Relaxed structures from a DFT study of the asymmetric 43.1° grain boundary (3 -15 5)/(13 -9 3) (Σ37) in fluorite NiSi2

They can include metastable forms and reference structures, such as a clean host or a free molecule. Learned potentials proposed many of the starting structures, and made any amorphous part.

A form of the boundary (94 Ni and 188 Si atoms), relaxed in r2SCAN:
282
Lattice="8.5162 0 0.0023 -0.8516 13.7055 -0.0122 0.9171 -2.872 32.0798" pbc="T T T"
Ni 4.258 0 0.002
Si 5.12 9.608 0.078
Si -0.009 1.31 0.23
Ni 0.869 10.925 0.318
Si 2.564 6.789 0.407
Ni 6.8 8.09 0.634
Si 5.108 12.241 0.557
Si -0.015 3.954 0.719
Si 2.572 9.457 0.899
Ni 4.241 5.277 0.989
Si 5.934 1.165 1.101
Si -0.005 6.628 1.229
Ni 1.666 2.473 1.332
Si 2.543 12.093 1.418
Si 5.928 3.786 1.578
Si -0.017 9.273 1.71
Ni 6.778 13.396 1.668
Si 3.377 1.012 1.916
Ni 4.255 10.649 2.007
Si 5.945 6.469 2.054
Si -0.014 11.939 2.221
Ni 1.706 7.821 2.294
Si 3.382 3.634 2.413
Si 5.961 9.139 2.538
Ni 7.642 4.96 2.585
Si 0.792 0.854 2.778
Si 3.386 6.319 2.889
Ni 5.063 2.166 3.018
Si 5.926 11.807 3.166
Si 0.789 3.469 3.254
Ni 1.648 13.101 3.298
Si 3.381 9.012 3.416
Si 6.736 0.675 3.612
Si 0.823 6.137 3.647
Ni 7.651 10.302 3.579
Ni 5.087 7.543 3.922
Si 3.379 11.672 3.95
Si 6.759 3.377 4.077
Si 0.879 8.881 4.193
Ni 2.515 4.647 4.258
Si 4.165 0.541 4.456
Si 6.775 6.028 4.476
Ni 8.403 1.835 4.682
Si 0.834 11.44 4.733
Si 4.21 3.161 5.019
Si 6.773 8.708 5.146
Ni 5.032 12.826 5.154
Si 1.573 0.3 5.284
Si 4.198 5.879 5.311
Ni -0.056 7.209 5.412
Ni 2.592 10.028 5.372
Si 6.722 11.182 5.554
Si 1.57 3.043 5.717
Ni 5.939 4.517 5.883
Si 4.321 8.503 5.884
Si 1.592 5.747 6.086
Si 7.605 0.308 6.229
Ni 3.17 1.464 6.314
Si 7.44 2.886 6.644
Si 1.535 8.318 6.62
Si 4.471 10.93 6.566
Ni -0.169 12.309 6.61
Si 7.558 5.768 7.046
Si 5.089 0.388 7.063
Ni 3.32 6.891 7.124
Ni 5.013 2.734 7.277
Ni 0.664 4.181 7.441
Si 2.163 11.148 7.463
Ni 7.828 8.12 7.656
Si 2.521 -0.254 7.791
Si 4.788 5.043 7.85
Si -0.117 10.324 7.94
Si 2.849 3.023 8.036
Si 5.716 8.966 7.979
Si 8.333 -0.418 8.521
Si 2.3 5.377 8.506
Ni 6.883 1.517 8.582
Ni 4.389 10.606 8.897
Si 5.136 12.857 8.903
Si 3.328 8.281 8.956
Si 7.791 3.676 9.175
Si 0.881 7.853 9.343
Si 5.304 2.955 9.511
Ni 1.81 9.994 9.463
Si 6.914 7.254 9.67
Ni 6.001 5.132 9.803
Ni 1.584 -0.051 9.966
Si 2.443 2.105 10.147
Si 0.056 11.446 10.058
Si 8.465 1.529 10.392
Si 4.319 6.561 10.363
Ni 5.228 8.731 10.396
Si 6.145 10.865 10.462
Si 1.753 5.795 10.768
Si 5.991 0.803 10.867
Ni 0.813 3.631 10.876
Si 3.438 10.172 11.044
Ni 4.368 12.316 11.013
Si 7.707 5.166 11.313
Si 3.416 0.034 11.436
Ni 0.074 7.304 11.433
Ni 4.318 2.266 11.545
Si 0.935 9.463 11.512
Si 5.135 4.447 11.784
Si 6.872 8.766 11.968
Si 0.9 -0.598 12.091
Si 2.613 3.734 12.233
Ni 7.75 10.916 12.16
Ni 3.434 5.936 12.408
Si 4.324 8.112 12.452
Ni 7.661 0.882 12.555
Si 6.009 12.4 12.605
Si 8.505 3.034 12.836
Si 1.753 7.405 13.001
Ni 2.619 9.561 13.13
Si 3.465 11.75 13.067
Si 5.977 2.358 13.186
Ni 6.821 4.527 13.402
Si 7.69 6.693 13.46
Ni 2.611 -0.485 13.662
Si 3.467 1.656 13.655
Si 0.929 11.046 13.684
Si 5.148 6.009 13.966
Ni 5.992 8.175 14.057
Si 0.874 0.978 14.186
Si 6.854 10.332 14.177
Ni 1.778 3.126 14.34
Si 2.576 5.314 14.453
Si 6.837 0.284 14.687
Si 4.31 9.652 14.684
Ni 5.141 11.819 14.703
Si 8.569 4.606 14.922
Ni 0.865 6.787 15.065
Si 1.741 8.951 15.181
Si 4.294 -0.398 15.262
Ni 5.149 1.771 15.283
Si 5.984 3.928 15.448
Si 7.688 8.272 15.645
Si 1.754 -1.099 15.755
Ni 0.048 10.43 15.784
Si 3.457 3.229 15.92
Ni 4.295 5.403 16.029
Si 5.125 7.605 16.15
Ni 8.534 0.404 16.286
Si 6.828 11.933 16.315
Si 0.893 2.561 16.425
Si 2.598 6.905 16.622
Ni 3.432 9.062 16.787
Si 4.287 11.232 16.808
Si 6.84 1.883 16.889
Ni 7.717 4.046 17.005
Si 0.013 6.227 17.148
Ni 3.44 -0.985 17.367
Si 4.272 1.181 17.386
Si 1.744 10.549 17.383
Si 6.006 5.52 17.617
Ni 6.803 7.708 17.73
Si 1.728 0.501 17.893
Si 7.707 9.856 17.884
Ni 2.59 2.659 18.013
Si 3.433 4.824 18.104
Si 7.653 -0.212 18.386
Si 5.114 9.177 18.415
Ni 5.971 11.318 18.408
Si 0.891 4.14 18.609
Ni 1.761 6.307 18.668
Ni 5.962 1.273 18.94
Si 2.604 8.475 18.884
Si 5.117 -0.917 19.003
Si 6.828 3.429 19.069
Si 0.076 7.8 19.234
Si 2.572 -1.566 19.465
Ni 0.921 9.952 19.515
Si 4.258 2.721 19.617
Ni 5.148 4.897 19.662
Si 5.969 7.099 19.837
Ni 0.832 -0.082 19.91
Si 7.682 11.431 19.979
Si 1.709 2.067 20.102
Si 3.447 6.386 20.286
Ni 4.264 8.568 20.525
Si 7.647 1.37 20.558
Ni 8.508 3.529 20.637
Si 5.166 10.799 20.634
Si 0.875 5.667 20.757
Si 5.144 0.661 21.026
Ni 4.214 -1.483 21.057
Ni 7.768 7.203 21.194
Si 2.591 10.03 21.202
Si 6.828 5.038 21.302
Si 2.437 -0.032 21.608
Ni 3.354 2.102 21.674
Si 4.263 4.272 21.707
Si 0.116 9.305 21.678
Si 6.138 8.728 21.923
Si 8.526 -0.613 22.012
Ni 6.997 10.885 22.104
Ni 2.58 5.702 22.267
Si 1.667 3.58 22.4
Ni 6.771 0.84 22.606
Si 3.278 7.879 22.559
Si 7.701 2.981 22.727
Si 0.791 7.157 22.895
Si 5.254 2.553 23.113
Si 3.446 -2.024 23.167
Ni 4.193 0.228 23.173
Ni 1.699 9.317 23.487
Si 0.249 11.252 23.549
Si 6.281 5.456 23.564
Si 5.733 7.81 24.034
Si 8.699 0.51 24.13
Si 2.865 1.867 24.091
Si 3.793 5.79 24.22
Si 6.061 11.087 24.279
Ni 0.753 2.713 24.414
Si 6.419 -0.314 24.607
Ni 7.917 6.652 24.629
Ni 3.568 8.099 24.793
Ni 5.261 3.943 24.946
Si 1.023 5.065 25.024
Si 3.492 10.446 25.007
Si 1.142 7.948 25.426
Ni 8.751 -1.475 25.46
Si 4.11 -0.097 25.504
Si 7.047 2.516 25.45
Ni 5.412 9.369 25.756
Si 0.977 10.526 25.841
Si 6.99 5.086 25.984
Si 4.26 2.331 26.186
Ni 2.642 6.317 26.187
Si 7.012 7.791 26.353
Si 1.86 -0.349 26.516
Ni 5.99 0.805 26.698
Ni 8.638 3.624 26.658
Si 4.383 4.955 26.759
Si 7.008 10.534 26.786
Ni 3.55 -1.992 26.916
Si 1.809 2.126 26.924
Si 4.372 7.673 27.051
Si 7.748 -0.607 27.337
Ni 0.179 8.999 27.388
Si 1.807 4.806 27.594
Si 4.416 10.293 27.614
Ni 6.067 6.187 27.812
Si 7.703 1.953 27.876
Si 1.823 7.456 27.993
Si 5.203 -0.838 28.119
Ni 3.494 3.29 28.148
Si 7.759 4.696 28.423
Ni 0.931 0.531 28.491
Si 1.845 10.158 28.458
Si 5.201 1.822 28.654
Ni 6.934 -2.268 28.772
Si 7.793 7.364 28.816
Si 2.656 -0.974 28.904
Ni 3.519 8.667 29.051
Si 5.195 4.515 29.181
Si 7.79 9.979 29.292
Si 2.621 1.694 29.532
Ni 0.94 5.873 29.485
Si 5.199 7.2 29.657
Si 8.595 -1.106 29.849
Ni 6.876 3.013 29.776
Si 2.636 4.364 30.015
Ni 4.327 0.185 30.063
Si 5.205 9.822 30.154
Ni 1.803 -2.563 30.402
Si 8.599 1.56 30.36
Si 2.653 7.048 30.492
Si 6.039 -1.26 30.652
Ni 6.916 8.361 30.738
Si 8.587 4.205 30.841
Si 2.647 9.668 30.969
Ni 4.34 5.557 31.081
Si 6.01 1.376 31.171
Ni 1.782 2.743 31.436
Si 8.597 6.879 31.351
Si 3.474 -1.408 31.513
Si 6.018 4.044 31.663
Ni 7.713 -0.091 31.752
Si 8.591 9.524 31.84
Si 3.462 1.226 31.992
